Relaxed structures from a DFT study of randomly placed P atoms on Co sites in Co (P63/mmc); 6.2 per 100 lattice sites, begun with parallel moments

They can include metastable forms, forms that only their symmetry keeps from distorting, and reference structures, such as a clean host or a free molecule. Many lattices were held, and may come from another functional. Learned potentials proposed many of the starting structures, and made any amorphous part.

A periodic cell (180 Co and 12 P atoms, net moment 259.6 μB), relaxed in PBEsol with the lattice free:
192
Lattice="11.0511 2.1058 3.9566 4.9168 -0.0366 -11.8642 -2.4761 12.6811 0.0319" pbc="T T T"
Co 4.931 1.389 -10.872
Co 7.357 1.376 -10.877
P 6.181 3.473 -10.887
Co 4.933 5.6 -10.934
Co 3.705 7.709 -10.866
Co 6.129 7.712 -10.864
Co 4.887 9.818 -10.822
Co 3.657 11.944 -10.835
P 3.8 4.861 -9.1
Co 3.673 0.692 -8.892
Co 6.128 0.662 -8.886
Co 4.915 2.779 -8.882
Co 7.365 2.771 -8.879
Co 9.819 2.783 -8.889
Co 12.275 2.791 -8.879
Co 6.142 4.866 -8.901
Co 8.594 4.893 -8.892
Co 11.051 4.903 -8.896
Co 4.9 6.945 -8.879
Co 2.465 7.018 -8.932
Co 7.365 7.007 -8.889
Co 9.818 7.016 -8.892
Co 6.114 9.096 -8.866
Co 8.576 9.125 -8.873
Co 11.035 9.134 -8.872
Co 2.423 11.225 -8.868
Co 4.891 11.224 -8.861
Co 7.343 11.236 -8.86
Co 6.113 13.35 -8.856
Co 8.567 13.357 -8.851
Co 3.646 9.061 -8.808
Co 9.785 11.244 -8.843
Co 2.434 5.409 -7.279
Co 4.927 1.35 -6.919
Co 7.358 1.351 -6.915
Co 9.821 1.363 -6.916
Co 3.727 3.47 -6.894
Co 6.157 3.462 -6.911
Co 8.598 3.467 -6.909
Co 11.052 3.496 -6.913
Co 13.508 3.497 -6.889
P 5.145 5.522 -6.921
Co 7.41 5.6 -6.91
Co 9.809 5.589 -6.921
Co 12.29 5.607 -6.922
Co 14.732 5.592 -6.949
Co 6.163 7.694 -6.907
Co 8.599 7.719 -6.913
Co 11.038 7.72 -6.936
Co 13.496 7.705 -6.905
P 2.436 9.838 -6.868
Co 4.856 9.784 -6.901
Co 7.335 9.826 -6.882
Co 9.816 9.842 -6.89
Co 12.277 9.834 -6.919
Co 1.201 11.92 -6.896
Co 3.67 11.921 -6.89
Co 6.124 11.909 -6.886
Co 8.574 11.941 -6.893
Co 11.043 11.931 -6.875
Co 13.508 11.931 -6.875
Co 9.789 14.057 -6.873
Co 12.276 14.071 -6.871
Co 3.802 7.39 -6.76
Co 3.798 5.146 -5.127
P 2.501 2.812 -4.962
Co 1.299 4.913 -4.995
P 12.011 6.957 -4.981
Co 8.601 9.127 -4.95
Co 11.056 9.133 -4.956
Co 3.682 0.683 -4.945
P 6.131 0.692 -4.944
Co 4.897 2.81 -4.933
Co 7.338 2.781 -4.925
Co 9.833 2.776 -4.931
Co 12.285 2.806 -4.926
Co 6.182 4.913 -4.908
Co 8.6 4.859 -4.93
Co 11.026 4.889 -4.919
Co 13.487 4.957 -4.899
Co 2.389 7.028 -4.887
Co 7.366 7.012 -4.923
Co 9.755 6.997 -4.929
Co 3.654 9.145 -4.946
Co 1.269 9.158 -4.924
Co 6.112 9.17 -4.944
Co 12.275 11.223 -4.921
Co -0.037 11.274 -4.921
Co 2.432 11.29 -4.898
Co 4.9 11.263 -4.904
Co 7.38 11.27 -4.865
Co 9.793 11.266 -4.865
Co 6.11 13.325 -4.893
P 8.529 13.346 -4.915
Co 11.017 13.345 -4.91
P 4.907 7.207 -4.722
P 7.38 9.706 -3.12
Co 2.451 1.422 -2.973
Co 4.914 1.405 -2.955
Co 7.371 1.372 -2.95
Co 13.516 3.442 -2.972
Co 1.231 3.524 -2.997
Co 8.602 3.471 -2.954
Co 11.034 3.455 -2.951
Co 3.671 3.556 -3.016
Co 2.465 5.637 -2.97
Co 4.92 5.655 -2.965
Co 8.616 7.718 -2.951
Co 11.101 7.687 -2.963
Co 9.956 9.769 -3.01
Co 12.379 9.8 -2.964
Co 9.748 13.967 -2.956
Co 6.138 3.522 -2.945
Co 12.272 5.5 -2.885
Co 7.385 5.617 -2.94
Co 9.814 5.598 -2.943
Co 1.218 7.766 -2.934
Co 3.654 7.765 -2.911
Co 6.17 7.762 -2.913
Co -0.011 9.874 -2.921
Co 2.455 9.873 -2.947
Co 4.876 9.855 -2.941
Co 6.109 11.912 -2.894
Co 11.056 11.92 -2.931
Co 1.195 11.976 -2.927
Co 3.653 11.984 -2.924
Co 7.374 13.982 -2.937
Co 8.507 11.615 -2.532
Co 8.549 9.351 -1.09
Co 1.227 0.707 -0.998
Co 3.671 0.717 -0.993
Co 0.007 2.843 -1.002
Co 2.457 2.836 -1.02
Co 4.894 2.834 -1.011
Co 7.36 2.819 -0.98
Co 9.821 2.785 -0.982
Co 12.274 2.784 -0.995
Co 1.226 4.929 -1.024
Co 3.7 4.945 -1.002
Co 8.603 4.934 -0.977
Co 11.017 4.903 -0.966
Co 6.14 4.95 -0.982
Co 2.437 7.042 -0.972
Co -0.019 7.058 -1
Co 4.917 7.072 -0.98
Co 7.387 7.081 -0.975
Co 9.823 7.079 -0.986
Co 11.102 9.117 -0.993
Co -1.253 9.164 -0.976
Co 1.211 9.173 -0.956
Co 3.652 9.165 -0.951
Co 6.128 9.214 -0.966
Co 2.427 11.284 -0.955
Co 3.646 13.399 -0.952
P 10.059 11.215 -0.939
Co -0.03 11.272 -0.949
Co 4.832 11.278 -0.941
Co 6.095 13.416 -0.949
Co 8.565 13.378 -0.912
P 7.127 11.378 -0.756
Co 4.896 1.417 0.989
Co 7.343 1.425 1.006
Co 3.679 3.531 0.988
Co 6.113 3.532 0.993
Co 8.584 3.528 1.001
Co 11.035 3.518 1.002
Co 2.457 5.619 0.982
Co 4.904 5.646 0.99
Co 9.813 5.649 0.996
Co 7.363 5.653 0.99
Co 3.658 7.74 1.007
Co 11.061 7.745 0.98
Co 6.127 7.768 0.995
Co 8.59 7.797 0.954
Co 2.424 9.866 1.028
Co 4.879 9.862 1.019
Co 7.346 9.884 1.022
Co 9.81 9.875 0.976
Co 1.188 11.993 1.025
Co 3.635 11.988 1.032
Co 8.571 11.973 1.021
Co 9.794 14.095 1.039
Co 6.064 12.013 1.098
Co 7.329 14.1 1.052
Co 9.797 7.063 2.949
Co 9.816 2.831 2.984
Co 8.582 4.937 2.971
Co 7.36 7.06 2.957
Co 8.583 9.166 2.973
Co 7.339 11.29 2.996
Co 6.105 13.412 3.039
Co 8.567 13.383 3.004

A periodic cell (180 Co and 12 P atoms, net moment 259.3 μB), relaxed in PBEsol with the lattice free:
192
Lattice="1.2342 -2.0991 11.8614 -11.0493 -6.3348 -0.0127 6.1361 -10.5619 -3.9621" pbc="T T T"
Co -4.925 -15.482 -2.955
Co -2.478 -15.503 -2.961
Co -3.691 -13.386 -2.963
Co -1.249 -13.378 -2.967
Co 1.207 -13.377 -2.964
Co -0.018 -11.258 -2.966
Co 2.455 -11.267 -2.969
Co 4.913 -11.278 -2.968
Co 3.687 -9.14 -2.94
Co -7.336 -9.902 -1.051
Co 2.499 -5.602 -1.083
Co -3.694 -16.243 -0.973
Co -4.89 -14.108 -0.977
Co -2.458 -14.105 -0.98
Co -0.005 -14.078 -0.994
Co -3.663 -11.992 -0.982
Co -1.234 -11.97 -0.986
Co 1.221 -11.966 -1.003
Co 3.678 -11.983 -1.016
Co 2.459 -9.855 -0.996
Co 4.905 -9.872 -0.979
Co -4.892 -9.847 -0.998
Co -2.447 -9.845 -1
Co -0.001 -9.839 -0.993
Co -6.131 -7.741 -1.012
Co -3.674 -7.72 -1.002
Co -1.236 -7.702 -0.999
Co 1.233 -7.715 -0.993
Co 0.034 -5.616 -1.023
Co -2.459 -5.513 -1.014
Co 1.254 -3.511 -1.016
Co 3.664 -7.727 -0.945
P -5.99 -12.035 -0.849
Co -7.327 -11.321 0.935
Co -8.561 -9.17 0.943
Co 1.267 -4.972 0.943
Co -2.462 -2.871 0.904
Co -4.894 -15.553 0.979
Co -2.486 -15.559 0.968
Co -6.09 -13.42 1.026
Co -3.663 -13.413 0.998
Co -1.234 -13.406 0.984
Co 1.239 -13.382 0.971
Co -4.869 -11.28 1.016
Co -2.443 -11.262 0.976
Co 0.017 -11.258 0.982
Co 2.458 -11.278 0.977
Co 4.895 -11.295 0.987
Co -6.132 -9.171 0.952
Co 1.246 -9.158 0.981
Co 3.688 -9.189 0.988
Co -3.664 -9.148 0.968
Co -1.218 -9.144 0.98
Co -9.822 -7.055 0.971
Co -7.371 -7.06 0.98
Co -4.911 -7.05 0.97
Co -2.434 -7.029 0.965
Co 0.004 -7.041 0.981
P 2.465 -7.041 1.005
Co -6.161 -4.942 0.994
Co -3.695 -4.935 0.992
Co -1.21 -4.935 0.965
Co 0.023 -2.829 0.979
Co -1.23 -11.984 2.949
Co -7.33 -9.884 2.881
Co -4.862 -9.864 2.939
Co -2.438 -9.853 2.949
Co -0.003 -9.864 2.944
Co -6.133 -7.747 2.943
Co -3.678 -7.731 2.938
Co -2.452 -5.632 2.949
Co -0.004 -5.629 2.941
Co 2.468 -5.627 2.938
Co -3.683 -3.515 2.942
Co -1.25 -3.528 2.895
Co 1.249 -3.534 2.89
Co -3.697 -16.256 2.99
Co -1.236 -16.154 2.954
Co -4.875 -14.12 2.975
P -2.461 -14.133 2.956
Co 0.014 -14.102 2.954
Co 2.429 -14.071 2.961
Co -6.118 -11.967 2.951
Co -3.651 -11.975 2.971
Co 1.231 -11.964 2.963
Co 3.655 -11.973 2.973
Co 2.449 -9.862 2.974
Co 4.895 -9.827 2.977
Co -8.6 -7.753 2.975
Co 3.699 -7.754 2.957
Co -1.229 -7.742 2.953
Co 1.245 -7.731 2.953
Co -7.37 -5.644 2.962
Co -4.914 -5.633 2.955
Co 0.01 -1.419 2.973
P 5.948 -11.838 3.14
P -0.007 -2.951 4.739
Co -8.459 -9.26 4.834
Co -0.004 -15.477 4.941
Co -6.137 -13.364 4.92
Co -3.665 -13.36 4.937
Co -1.238 -13.369 4.942
Co 3.659 -13.366 4.945
Co 1.207 -13.345 4.942
P -7.348 -11.3 4.893
Co -4.879 -11.245 4.917
Co -2.448 -11.248 4.944
Co -0.014 -11.246 4.933
Co -6.08 -9.168 4.892
Co -3.648 -9.124 4.918
P -1.194 -9.138 4.914
Co 1.226 -9.113 4.93
Co 3.657 -9.128 4.943
Co -7.364 -7.064 4.925
Co -4.908 -7.05 4.909
Co -2.464 -7.027 4.947
Co 0.006 -7.032 4.93
Co 2.464 -7.001 4.918
Co -6.134 -4.943 4.933
Co -3.674 -4.93 4.914
Co -1.218 -4.933 4.93
Co 1.206 -4.917 4.91
Co -2.445 -2.828 4.938
Co -3.696 -17.583 4.981
Co -4.934 -15.462 4.96
Co -2.473 -15.47 4.963
Co 2.438 -11.249 4.95
Co 4.863 -11.221 5.012
Co -9.876 -7.348 5.196
Co -6.151 -11.885 6.844
Co 1.141 -3.21 6.753
Co -3.711 -16.175 6.942
Co -1.245 -16.18 6.909
Co -2.47 -14.062 6.932
Co -0.015 -14.063 6.918
Co -4.92 -14.043 6.903
Co 2.44 -14.049 6.922
Co 1.23 -11.954 6.923
Co 3.681 -11.966 6.943
Co 6.115 -11.968 6.933
Co -3.671 -11.948 6.911
Co -1.231 -11.945 6.921
Co -7.343 -9.811 6.895
Co -4.888 -9.815 6.899
Co -2.425 -9.812 6.911
Co 0.002 -9.822 6.918
Co 2.451 -9.832 6.911
P -8.353 -7.723 6.902
Co -6.086 -7.733 6.902
P -3.691 -7.71 6.93
Co -1.21 -7.714 6.923
Co 1.222 -7.696 6.905
Co 3.658 -7.706 6.88
Co -4.894 -5.624 6.914
Co -2.45 -5.584 6.923
Co 0.005 -5.56 6.911
Co 2.434 -5.529 6.877
Co -1.261 -3.51 6.946
Co 4.905 -9.826 6.951
P -6.229 -13.277 8.691
Co -8.598 -9.113 8.843
Co 1.243 -4.848 8.807
Co -4.945 -15.409 8.947
Co -3.729 -13.361 8.921
Co -1.251 -13.357 8.9
Co -4.905 -11.251 8.856
Co -7.373 -11.228 8.859
Co -2.452 -11.237 8.881
Co 0.005 -11.235 8.884
Co 2.461 -11.234 8.9
Co -6.134 -9.139 8.896
Co -3.68 -9.146 8.887
Co -1.212 -9.122 8.901
Co 1.235 -9.13 8.881
Co 3.678 -9.13 8.882
Co -7.367 -7.02 8.9
Co -4.921 -7.032 8.898
Co -2.473 -7.032 8.86
Co 0.026 -6.999 8.862
Co 2.453 -6.985 8.852
Co -3.699 -4.904 8.894
Co -1.23 -4.946 8.948
Co -0.015 -2.777 8.897
Co -7.359 -9.854 10.846
P -2.684 -5.631 10.849
P 0.226 -5.596 10.821
Co 1.233 -3.484 10.846
Co -8.603 -7.741 10.865
Co -6.151 -7.732 10.867
Co -3.704 -7.73 10.861
Co -4.964 -5.629 10.875
Co -1.224 -3.549 10.878

A periodic cell (180 Co and 12 P atoms, net moment 259.5 μB), relaxed in PBEsol with the lattice free:
192
Lattice="-4.8807 8.4711 7.902 -4.8778 -8.459 7.891 9.7956 0.0034 7.9194" pbc="T T T"
Co 0.01 -1.363 2.998
Co -1.22 0.704 2.969
P 1.226 0.683 2.986
Co -2.44 -2.831 4.93
Co -0.009 -2.802 4.943
Co -2.432 1.427 4.941
Co 0.024 1.395 4.936
Co 2.434 1.412 4.947
Co -1.205 3.53 4.942
Co -1.228 -0.706 4.954
Co 1.229 -0.743 4.986
Co 3.688 -0.704 4.958
Co -2.429 -5.631 6.91
P -3.652 -3.508 6.912
Co -1.225 -3.54 6.915
Co 1.23 -3.494 6.9
Co -2.453 -1.428 6.923
P -0.028 -1.392 6.927
Co 2.471 -1.429 6.938
Co 4.895 -1.415 6.92
Co -3.659 0.728 6.9
Co -1.214 0.706 6.918
Co 1.219 0.695 6.927
Co 3.678 0.715 6.914
Co 6.123 0.695 6.927
Co -2.43 2.821 6.915
Co 0.003 2.816 6.915
Co 2.437 2.806 6.904
Co -3.714 4.942 6.947
Co -1.227 4.961 6.928
Co -2.447 -7.053 8.877
Co -4.887 -7.045 8.874
Co -3.663 -4.896 8.88
Co -1.188 -4.94 8.894
Co 1.242 -4.91 8.893
Co -4.893 -2.805 8.881
Co -2.438 -2.822 8.908
Co 0.011 -2.808 8.883
Co 2.48 -2.827 8.906
Co 4.932 -2.839 8.896
Co -3.666 -0.671 8.896
Co -1.219 -0.694 8.898
Co 1.245 -0.724 8.895
Co 3.694 -0.701 8.888
Co 6.11 -0.718 8.905
Co 8.562 -0.689 8.908
Co -4.88 1.424 8.888
Co -2.435 1.437 8.891
Co 0.039 1.442 8.9
Co 2.465 1.42 8.892
P 4.9 1.421 8.897
Co 7.345 1.415 8.908
Co -3.656 3.531 8.904
Co -1.206 3.544 8.887
Co 1.252 3.541 8.887
Co 3.67 3.522 8.886
Co -2.41 5.667 8.903
Co 0.011 5.664 8.887
Co -3.64 7.774 8.904
P -4.761 5.712 9.088
Co -1.216 -7.747 10.861
Co -4.858 -5.647 10.851
Co -2.444 -5.631 10.854
Co 0.016 -5.643 10.857
Co 2.47 -5.632 10.868
Co -6.083 -3.524 10.865
Co -3.658 -3.507 10.857
Co -1.209 -3.535 10.861
Co 1.229 -3.515 10.874
Co 3.696 -3.526 10.891
Co 6.154 -3.517 10.868
Co -4.87 -1.404 10.869
Co -2.419 -1.394 10.853
Co 0.014 -1.406 10.863
Co 2.465 -1.401 10.864
Co 4.907 -1.413 10.879
Co 7.352 -1.406 10.879
Co -6.087 0.713 10.868
Co -3.644 0.72 10.872
Co -1.205 0.717 10.864
Co 1.239 0.703 10.87
Co 3.694 0.711 10.876
Co 6.144 0.709 10.89
Co -4.882 2.84 10.851
Co -2.424 2.821 10.868
Co 0.016 2.836 10.868
Co 2.452 2.819 10.871
Co 4.911 2.818 10.869
Co 7.359 2.83 10.892
Co -6.081 4.97 10.883
Co -3.622 4.953 10.924
Co -1.205 4.962 10.85
Co 1.241 4.955 10.864
Co 3.679 4.952 10.865
Co -2.417 7.084 10.895
Co 0.023 7.076 10.875
Co 0.013 -7.057 12.841
Co 2.458 -7.054 12.839
Co -3.662 -4.918 12.838
Co -1.203 -4.935 12.84
Co 1.239 -4.937 12.838
Co 3.685 -4.942 12.844
Co 6.135 -4.932 12.834
Co -7.322 -2.811 12.84
P -4.872 -2.804 12.843
Co -2.432 -2.808 12.837
Co 0.006 -2.825 12.845
Co 2.466 -2.815 12.847
Co 4.918 -2.818 12.839
Co -6.115 -0.703 12.826
Co -3.647 -0.71 12.834
Co -1.198 -0.704 12.837
Co 1.243 -0.707 12.845
Co 3.689 -0.703 12.846
Co -7.314 1.411 12.828
Co -4.866 1.428 12.827
Co -2.44 1.401 12.847
Co 0.013 1.429 12.843
Co 2.469 1.41 12.844
Co 4.911 1.419 12.846
Co -6.092 3.527 12.83
Co -3.642 3.531 12.847
Co -1.22 3.537 12.842
Co 1.229 3.53 12.833
Co 3.691 3.522 12.804
P -2.395 5.641 12.834
Co 4.915 5.636 12.837
Co 0.008 5.658 12.844
Co 2.435 5.651 12.81
Co 1.248 7.77 12.848
Co 6.136 -0.695 12.855
Co 6.137 3.538 12.861
P 3.585 4.895 14.663
Co 3.701 -7.737 14.824
Co 0.025 -5.639 14.808
Co 2.477 -5.639 14.815
Co 4.916 -5.634 14.827
Co -3.655 -3.515 14.808
Co -1.211 -3.503 14.805
Co 1.26 -3.52 14.815
Co 3.694 -3.533 14.815
Co -7.326 -1.389 14.819
Co -4.884 -1.386 14.798
Co -2.411 -1.398 14.823
Co 0.037 -1.4 14.819
Co 2.475 -1.399 14.818
Co 4.927 -1.397 14.824
Co -8.541 0.692 14.81
Co -6.107 0.726 14.809
P -3.646 0.722 14.821
Co -1.202 0.697 14.815
Co 1.236 0.732 14.81
Co 3.702 0.692 14.818
Co -4.865 2.835 14.816
Co -2.44 2.842 14.827
Co 0.009 2.828 14.81
Co 2.457 2.825 14.811
Co 4.91 2.828 14.822
Co -1.19 4.932 14.825
Co 1.241 4.936 14.815
Co 2.462 7.063 14.823
Co 4.88 6.995 14.875
Co 1.26 -4.923 16.795
Co 3.685 -4.928 16.814
P -2.414 -2.823 16.766
Co 0.033 -2.808 16.789
Co 2.46 -2.826 16.802
Co -6.082 -0.688 16.79
Co -3.634 -0.694 16.778
Co -1.162 -0.705 16.804
Co 1.254 -0.665 16.796
P 3.698 -0.706 16.805
Co -4.85 1.408 16.783
Co -2.411 1.417 16.798
Co 0.018 1.414 16.8
Co 2.485 1.438 16.797
P -1.2 3.529 16.773
Co 1.253 3.528 16.795
Co 3.713 3.621 16.762
Co 2.514 5.67 16.783
Co 1.258 -3.515 18.771
Co -2.418 -1.398 18.762
Co 0.041 -1.396 18.78
Co 2.477 -1.392 18.77
Co -3.653 0.719 18.755
Co -1.194 0.715 18.782
Co 1.254 0.723 18.778
Co 0.034 2.838 18.78
Co 2.492 2.842 18.761
Co -1.187 -0.695 20.759
Co 1.239 -0.71 20.763
Co 0.039 1.42 20.75
